Relaxed structures from a DFT study of the reaction SiH3* → SiH2* + H* (decomposition of an adsorbed fragment; the group's H moves to a surface Ge atom that is three or more bonds from its site, and its Si atom bonds to a surface Ge atom that is two bonds from its site) at the two atoms of one dimer (Ge-SiH3 and Ge-H) on otherwise clean Si(001)-2×1, with its top layer of Ge

They can include metastable forms and reference structures, such as a clean host or a free molecule. Learned potentials proposed many of the starting structures, and made any amorphous part.

A slab (Ge16H36Si97), relaxed in r2SCAN+rVV10 with the first 64 atoms held:
149
Lattice="15.3748 0 0 0 15.3748 0 0 0 25" pbc="T T F"
H 1.922 0.789 6
H 5.766 0.789 6
H 9.609 0.789 6
H 13.453 0.789 6
H 1.922 3.055 6
H 5.766 3.055 6
H 9.609 3.055 6
H 13.453 3.055 6
H 1.922 4.633 6
H 5.766 4.633 6
H 9.609 4.633 6
H 13.453 4.633 6
H 1.922 6.899 6
H 5.766 6.899 6
H 9.609 6.899 6
H 13.453 6.899 6
H 1.922 8.476 6
H 5.766 8.476 6
H 9.609 8.476 6
H 13.453 8.476 6
H 1.922 10.742 6
H 5.766 10.742 6
H 9.609 10.742 6
H 13.453 10.742 6
H 1.922 12.32 6
H 5.766 12.32 6
H 9.609 12.32 6
H 13.453 12.32 6
H 1.922 14.586 6
H 5.766 14.586 6
H 9.609 14.586 6
H 13.453 14.586 6
Si 1.922 1.922 6.968
Si 5.766 1.922 6.968
Si 9.609 1.922 6.968
Si 13.453 1.922 6.968
Si 1.922 5.766 6.968
Si 5.766 5.766 6.968
Si 9.609 5.766 6.968
Si 13.453 5.766 6.968
Si 1.922 9.609 6.968
Si 5.766 9.609 6.968
Si 9.609 9.609 6.968
Si 13.453 9.609 6.968
Si 1.922 13.453 6.968
Si 5.766 13.453 6.968
Si 9.609 13.453 6.968
Si 13.453 13.453 6.968
Si 0 1.922 8.327
Si 3.844 1.922 8.327
Si 7.687 1.922 8.327
Si 11.531 1.922 8.327
Si 0 5.766 8.327
Si 3.844 5.766 8.327
Si 7.687 5.766 8.327
Si 11.531 5.766 8.327
Si 0 9.609 8.327
Si 3.844 9.609 8.327
Si 7.687 9.609 8.327
Si 11.531 9.609 8.327
Si 0 13.453 8.327
Si 3.844 13.453 8.327
Si 7.687 13.453 8.327
Si 11.531 13.453 8.327
Si 3.888 3.846 9.687
Si 7.661 3.845 9.682
Si 11.558 3.849 9.696
Si 15.349 3.845 9.686
Si 3.854 7.683 9.675
Si 7.648 7.683 9.678
Si 11.572 7.67 9.665
Si 15.334 7.687 9.68
Si 3.893 11.538 9.677
Si 7.681 11.539 9.681
Si 11.601 11.546 9.67
Si 15.366 11.532 9.687
Si 3.861 15.369 9.692
Si 7.638 15.373 9.698
Si 11.52 15.373 9.706
Si 15.32 15.371 9.683
Si 9.619 7.675 10.925
Si 9.656 11.579 10.932
Si 1.934 3.844 10.963
Si 9.598 3.869 10.987
Si 1.905 7.692 10.965
Si 1.952 11.531 10.965
Si 9.561 15.34 11.029
Si 1.895 15.37 10.963
Si 5.787 3.845 11.127
Si 13.459 3.849 11.126
Si 5.741 7.689 11.093
Si 13.445 7.694 11.112
Si 13.484 11.528 11.121
Si 5.784 11.55 11.101
Si 5.746 15.347 11.139
Si 13.423 15.353 11.117
Si 9.742 9.624 12.148
Si 1.916 1.92 12.295
Si 9.596 1.944 12.311
Si 1.912 5.766 12.296
Si 9.59 5.792 12.33
Si 1.948 9.612 12.307
Si 1.915 13.452 12.305
Si 9.557 13.419 12.398
Si 5.74 1.91 12.51
Si 13.476 1.907 12.496
Si 5.74 5.785 12.513
Si 13.454 5.778 12.517
Si 5.775 9.616 12.453
Si 13.457 9.607 12.515
Si 13.431 13.439 12.532
Si 5.79 13.43 12.565
Si 7.883 9.633 13.47
Si 11.445 9.719 13.747
Si 7.721 1.735 13.801
Si 0.077 1.785 13.797
Si 11.474 1.896 13.753
Si 3.753 2.043 13.793
Si 3.753 5.642 13.789
Si 11.439 5.805 13.777
Si 0.072 5.904 13.798
Si 7.708 5.92 13.838
Si 0.084 9.482 13.78
Si 3.812 9.745 13.794
Si 11.452 13.234 13.844
Si 3.767 13.314 13.794
Si 0.063 13.573 13.794
Si 7.754 13.407 13.93
Ge 0.928 3.846 14.598
Ge 8.434 3.811 14.645
Ge 2.923 7.705 14.602
Ge 0.938 11.527 14.606
Ge 10.562 15.26 14.637
Ge 2.902 15.361 14.606
Ge 10.901 3.834 15.01
Ge 10.873 7.773 14.998
Ge 8.441 11.341 15.049
Ge 8.38 7.911 15.058
Ge 3.311 3.844 15.402
Ge 0.539 7.701 15.405
Ge 10.992 11.431 15.42
Ge 3.324 11.528 15.409
Ge 8.188 15.32 15.409
Ge 0.52 15.365 15.409
H 11.424 7.768 16.433
H 5.998 9.578 16.372
H 11.259 3.822 16.499
Si 7.481 9.647 16.533
H 7.788 9.582 17.991

A slab (Ge16H36Si97), relaxed in r2SCAN+rVV10 with the first 64 atoms held:
149
Lattice="15.3748 0 0 0 15.3748 0 0 0 25" pbc="T T F"
H 1.922 0.789 6
H 5.766 0.789 6
H 9.609 0.789 6
H 13.453 0.789 6
H 1.922 3.055 6
H 5.766 3.055 6
H 9.609 3.055 6
H 13.453 3.055 6
H 1.922 4.633 6
H 5.766 4.633 6
H 9.609 4.633 6
H 13.453 4.633 6
H 1.922 6.899 6
H 5.766 6.899 6
H 9.609 6.899 6
H 13.453 6.899 6
H 1.922 8.476 6
H 5.766 8.476 6
H 9.609 8.476 6
H 13.453 8.476 6
H 1.922 10.742 6
H 5.766 10.742 6
H 9.609 10.742 6
H 13.453 10.742 6
H 1.922 12.32 6
H 5.766 12.32 6
H 9.609 12.32 6
H 13.453 12.32 6
H 1.922 14.586 6
H 5.766 14.586 6
H 9.609 14.586 6
H 13.453 14.586 6
Si 1.922 1.922 6.968
Si 5.766 1.922 6.968
Si 9.609 1.922 6.968
Si 13.453 1.922 6.968
Si 1.922 5.766 6.968
Si 5.766 5.766 6.968
Si 9.609 5.766 6.968
Si 13.453 5.766 6.968
Si 1.922 9.609 6.968
Si 5.766 9.609 6.968
Si 9.609 9.609 6.968
Si 13.453 9.609 6.968
Si 1.922 13.453 6.968
Si 5.766 13.453 6.968
Si 9.609 13.453 6.968
Si 13.453 13.453 6.968
Si 0 1.922 8.327
Si 3.844 1.922 8.327
Si 7.687 1.922 8.327
Si 11.531 1.922 8.327
Si 0 5.766 8.327
Si 3.844 5.766 8.327
Si 7.687 5.766 8.327
Si 11.531 5.766 8.327
Si 0 9.609 8.327
Si 3.844 9.609 8.327
Si 7.687 9.609 8.327
Si 11.531 9.609 8.327
Si 0 13.453 8.327
Si 3.844 13.453 8.327
Si 7.687 13.453 8.327
Si 11.531 13.453 8.327
Si 7.638 -0.001 9.695
Si 15.32 0 9.686
Si 3.893 3.846 9.691
Si 7.67 3.843 9.69
Si 11.559 3.85 9.703
Si 15.347 3.845 9.691
Si 3.856 7.681 9.679
Si 7.645 7.684 9.677
Si 11.57 7.673 9.665
Si 15.332 7.684 9.683
Si 3.889 11.538 9.675
Si 7.67 11.536 9.673
Si 11.597 11.544 9.666
Si 15.366 11.533 9.684
Si 3.865 15.372 9.696
Si 11.526 15.37 9.697
Si 9.615 7.649 10.92
Si 9.645 11.566 10.917
Si 1.897 0.003 10.964
Si 1.936 3.846 10.964
Si 9.604 3.858 11.004
Si 1.904 7.689 10.967
Si 1.948 11.534 10.966
Si 9.571 15.356 11.005
Si 13.42 0.004 11.121
Si 5.793 3.846 11.133
Si 13.458 3.85 11.136
Si 5.743 7.675 11.101
Si 13.441 7.674 11.116
Si 13.48 11.534 11.113
Si 5.78 11.553 11.1
Si 5.752 15.365 11.146
Si 9.718 9.609 12.131
Si 1.915 1.925 12.301
Si 9.596 1.92 12.326
Si 1.909 5.766 12.302
Si 9.593 5.789 12.346
Si 1.949 9.612 12.303
Si 9.541 13.422 12.343
Si 1.914 13.456 12.302
Si 5.76 9.613 12.444
Si 5.763 1.924 12.533
Si 13.439 1.92 12.528
Si 5.758 5.776 12.534
Si 13.419 5.769 12.544
Si 13.49 9.606 12.492
Si 13.451 13.453 12.513
Si 5.782 13.44 12.557
Si 7.865 9.62 13.468
Si 11.464 9.602 13.692
Si 0.066 1.794 13.796
Si 7.753 1.797 13.825
Si 3.76 2.053 13.798
Si 11.447 2.055 13.821
Si 3.756 5.636 13.794
Si 11.404 5.695 13.827
Si 0.06 5.899 13.796
Si 0.095 9.479 13.787
Si 3.805 9.742 13.795
Si 3.764 13.323 13.793
Si 11.435 13.407 13.77
Si 0.068 13.581 13.799
Si 7.73 5.873 13.871
Si 7.757 13.474 13.907
Ge 10.528 0.035 14.648
Ge 0.923 3.848 14.606
Ge 2.921 7.697 14.602
Ge 0.941 11.531 14.604
Ge 2.902 15.373 14.607
Ge 8.661 3.826 14.674
Ge 10.876 7.709 14.999
Ge 8.388 7.9 15.046
Ge 8.314 11.369 15.032
Ge 10.808 11.467 15.015
Ge 0.519 0.002 15.409
Ge 3.306 3.845 15.411
Ge 11.043 3.865 15.42
Ge 0.537 7.692 15.406
Ge 3.325 11.532 15.407
Ge 8.161 15.357 15.435
H 11.424 7.792 16.433
H 11.406 11.45 16.43
H 6.067 9.593 16.511
Si 7.557 9.621 16.567
H 7.975 9.619 17.997
